Relaxed structures: Fd-3m CoAl2O4(110) on Fd-3m MgAl2O4(110)

1 cell of CoAl2O4(110) on 1 of MgAl2O4(110), with [1-10] along [1-10]; the film is strained by −0.1% and −0.1% in the plane and +0.2% along its normal. The learned potential PET-MAD placed the film on the substrate, for up to three pairs of terminations. DFT then relaxed up to 6 Å on each side of the interface, with the rest of the substrate held and the rest of the film rigid, and the same atoms of each slab alone.

The interface (56 Al, 14 Co, 14 Mg and 112 O atoms), relaxed in r2SCAN+rVV10:
196
Lattice="5.7005 0 0 0 8.0617 0 0 0 53.76" pbc="T T F"
O 3.697 4.549 6.807
O 2.929 1.198 7.012
Al 3.006 3.001 7.14
Mg 2.95 5.984 8.006
O 1.476 2.97 8.07
Mg 5.477 4.125 8.059
O 1.402 7.169 8.215
Al 1.571 0.89 8.286
O 4.378 7.204 8.323
Al 4.166 0.88 8.428
O 4.21 2.736 8.471
O 0.067 0.906 9.347
Al 0.059 6.991 9.499
O 2.78 1.151 9.629
O 0.004 5.119 9.727
Al 2.868 3.035 9.774
O 2.862 4.902 9.754
Mg 0.008 1.99 11.011
Al 1.419 5.048 11.035
Al 4.286 5.063 11.048
O 1.259 6.923 11.039
O 1.563 3.14 11.068
O 4.139 3.13 11.12
O 4.456 6.942 11.06
Mg 2.849 7.974 11.114
O 2.85 4.93 12.322
O 0 5.147 12.322
Al 2.85 3.023 12.476
Al 0 7.054 12.476
O 0 0.899 12.629
O 2.85 1.116 12.629
Al 1.425 1.008 13.901
Al 4.275 1.008 13.901
O 1.578 2.915 13.901
O 4.122 2.915 13.901
Mg 0 4.031 13.901
Mg 2.85 6.046 13.901
O 1.272 7.162 13.901
O 4.429 7.162 13.901
O 0 0.899 15.172
O 2.85 1.116 15.172
Al 2.85 3.023 15.326
Al 0 7.054 15.326
O 2.85 4.93 15.479
O 0 5.147 15.479
Mg 2.85 0 16.751
Mg 0 2.015 16.751
O 1.578 3.131 16.751
O 4.122 3.131 16.751
Al 1.425 5.039 16.751
Al 4.275 5.039 16.751
O 1.272 6.946 16.751
O 4.429 6.946 16.751
O 2.85 4.93 18.023
O 0 5.147 18.023
Al 2.85 3.023 18.176
Al 0 7.054 18.176
O 0 0.899 18.329
O 2.85 1.116 18.329
Al 1.425 1.008 19.601
Al 4.275 1.008 19.601
O 1.578 2.915 19.601
O 4.122 2.915 19.601
Mg 0 4.031 19.601
Mg 2.85 6.046 19.601
O 1.272 7.162 19.601
O 4.429 7.162 19.601
O 0 0.899 20.873
O 2.85 1.116 20.873
Al 2.85 3.023 21.026
Al 0 7.054 21.026
O 2.85 4.93 21.18
O 0 5.147 21.18
Mg 0 2.019 22.446
O 1.579 3.133 22.449
O 4.122 3.133 22.448
Al 1.425 5.039 22.45
Al 4.276 5.038 22.45
O 1.272 6.944 22.448
O 4.429 6.944 22.448
Mg 2.85 8.059 22.446
O 2.85 4.933 23.721
O 0 5.145 23.721
Al 2.851 3.025 23.869
Al 0 7.052 23.869
O 0.001 0.899 24.02
O 2.85 1.117 24.02
Al 1.425 1.008 25.288
Al 4.276 1.008 25.288
O 1.58 2.913 25.291
O 4.121 2.913 25.291
Mg 0 4.024 25.301
Mg 2.85 6.054 25.3
O 1.271 7.166 25.291
O 4.43 7.166 25.291
O 0 0.897 26.554
O 2.851 1.121 26.554
Al 2.851 3.021 26.711
Al 0 7.058 26.711
O 2.85 4.928 26.87
O 0.001 5.151 26.87
Co 2.851 0.007 28.149
Co 0.001 2.01 28.149
O 1.587 3.139 28.139
O 4.114 3.138 28.139
Al 1.426 5.04 28.137
Al 4.276 5.04 28.137
O 1.264 6.941 28.139
O 4.438 6.941 28.14
O 2.851 4.927 29.402
O 0 5.154 29.401
Al 2.851 3.028 29.566
Al 0.001 7.053 29.567
O 0.001 0.89 29.733
O 2.851 1.128 29.732
Al 1.426 1.009 30.995
Al 4.276 1.01 30.996
O 1.591 2.913 30.996
O 4.111 2.913 30.996
Co 0.001 4.034 30.992
Co 2.851 6.047 30.993
O 1.26 7.168 30.996
O 4.441 7.169 30.996
O 0.001 0.909 32.254
O 2.851 1.11 32.255
Al 2.851 3.025 32.425
Al 0 7.056 32.426
O 2.852 4.94 32.597
O 0.001 5.14 32.597
Co 2.85 0.005 33.856
Co 0 2.014 33.855
O 1.595 3.124 33.856
O 4.106 3.124 33.856
Al 1.426 5.04 33.855
Al 4.276 5.04 33.855
O 1.256 6.955 33.855
O 4.446 6.957 33.855
O 2.852 4.94 35.113
O 0.001 5.141 35.114
Al 2.85 3.025 35.286
Al 0 7.056 35.285
O 0.001 0.909 35.456
O 2.851 1.109 35.456
Al 1.426 1.009 36.715
Al 4.276 1.009 36.715
O 1.595 2.926 36.715
O 4.106 2.924 36.715
Co 0 4.036 36.715
Co 2.85 6.045 36.715
O 1.255 7.155 36.715
O 4.445 7.155 36.716
O 0.001 0.909 37.973
O 2.851 1.11 37.974
Al 2.851 3.025 38.145
Al 0 7.056 38.145
O 2.852 4.94 38.316
O 0.001 5.14 38.316
Co 2.85 0.005 39.575
Co 0 2.014 39.574
O 1.595 3.124 39.575
O 4.106 3.124 39.575
Al 1.426 5.04 39.574
Al 4.276 5.04 39.575
O 1.256 6.955 39.575
O 4.446 6.957 39.575
O 2.852 4.94 40.833
O 0.001 5.141 40.834
Al 2.85 3.025 41.005
Al 0 7.056 41.004
O 0.001 0.909 41.176
O 2.851 1.109 41.176
Al 1.412 1.038 42.439
Al 4.29 1.039 42.438
O 1.609 2.913 42.431
O 4.093 2.914 42.43
Co 0.001 3.94 42.365
Co 2.851 6.002 42.444
O 1.288 7.165 42.402
O 4.412 7.166 42.402
O 0.001 0.866 43.715
O 2.851 1.123 43.713
Al 5.7 7.073 43.749
O 0 5.192 43.867
Al 2.853 2.976 44.016
O 2.853 4.957 44.157
Al 1.286 4.914 45.144
Al 4.418 4.914 45.148
Co 2.848 7.946 45.086
O 1.482 3.163 45.214
O 4.221 3.162 45.219
O 1.324 6.859 45.208
O 4.377 6.864 45.216
Co 0.002 1.959 45.664
Al 0.004 7.046 46.443
O 0.003 5.23 46.49
O 0.016 0.578 46.973

The strained slab of Fd-3m CoAl2O4(110) alone (28 Al, 14 Co and 56 O atoms), relaxed in r2SCAN+rVV10:
98
Lattice="5.7005 0 0 0 8.0617 0 0 0 33.6" pbc="T T F"
O 0.011 0.577 6.546
O 0.002 5.225 7.017
Al 0.003 7.038 7.07
Co 0.002 1.919 7.912
O 1.48 3.149 8.302
O 4.223 3.149 8.301
O 1.327 6.862 8.306
O 4.376 6.864 8.302
Co 2.85 8.005 8.333
Al 1.287 4.904 8.357
Al 4.416 4.905 8.356
O 2.852 4.941 9.347
Al 2.852 2.97 9.505
O 0 5.187 9.633
O 0.001 0.869 9.793
O 2.851 1.112 9.801
Al 0.001 7.067 9.753
Co 2.851 6.006 11.047
Al 1.417 1.032 11.075
Al 4.286 1.033 11.076
O 1.614 2.908 11.08
O 4.089 2.908 11.08
Co 0.001 3.944 11.146
O 1.281 7.167 11.112
O 4.421 7.168 11.112
O 0.002 0.909 12.339
O 2.851 1.11 12.339
Al 2.851 3.025 12.51
Al 0 7.056 12.511
O 2.852 4.94 12.681
O 0.001 5.14 12.681
Co 2.85 0.005 13.94
Co 0.001 2.014 13.94
O 1.595 3.124 13.941
O 4.106 3.124 13.941
Al 1.426 5.04 13.94
Al 4.277 5.04 13.94
O 1.256 6.955 13.94
O 4.446 6.957 13.94
O 2.852 4.94 15.198
O 0.001 5.141 15.199
Al 2.85 3.025 15.371
Al 0.001 7.056 15.37
O 0.002 0.909 15.541
O 2.851 1.109 15.541
Al 1.426 1.009 16.8
Al 4.277 1.009 16.8
O 1.596 2.926 16.8
O 4.106 2.924 16.8
Co 0 4.036 16.8
Co 2.851 6.045 16.799
O 1.256 7.155 16.8
O 4.445 7.155 16.8
O 0.002 0.909 18.058
O 2.851 1.11 18.059
Al 2.851 3.025 18.23
Al 0 7.056 18.23
O 2.852 4.94 18.401
O 0.001 5.14 18.401
Co 2.85 0.005 19.66
Co 0.001 2.014 19.659
O 1.595 3.124 19.66
O 4.106 3.124 19.66
Al 1.426 5.04 19.659
Al 4.277 5.04 19.659
O 1.256 6.955 19.66
O 4.446 6.957 19.66
O 2.852 4.94 20.918
O 0.001 5.141 20.918
Al 2.85 3.025 21.09
Al 0.001 7.056 21.089
O 0.002 0.909 21.261
O 2.851 1.109 21.26
Co 0.001 3.94 22.45
Al 1.413 1.039 22.524
Al 4.29 1.039 22.523
O 1.61 2.913 22.516
O 4.093 2.914 22.515
Co 2.851 6.002 22.529
O 1.288 7.165 22.486
O 4.413 7.166 22.487
O 0.001 0.866 23.8
O 2.851 1.123 23.798
Al 5.7 7.073 23.834
O 0 5.192 23.951
Al 2.853 2.976 24.101
O 2.854 4.957 24.242
Al 1.286 4.914 25.229
Al 4.418 4.914 25.233
Co 2.848 7.946 25.171
O 1.482 3.163 25.299
O 4.221 3.162 25.304
O 1.324 6.859 25.293
O 4.377 6.864 25.301
Co 0.003 1.959 25.749
Al 0.004 7.046 26.527
O 0.003 5.231 26.575
O 0.016 0.578 27.058
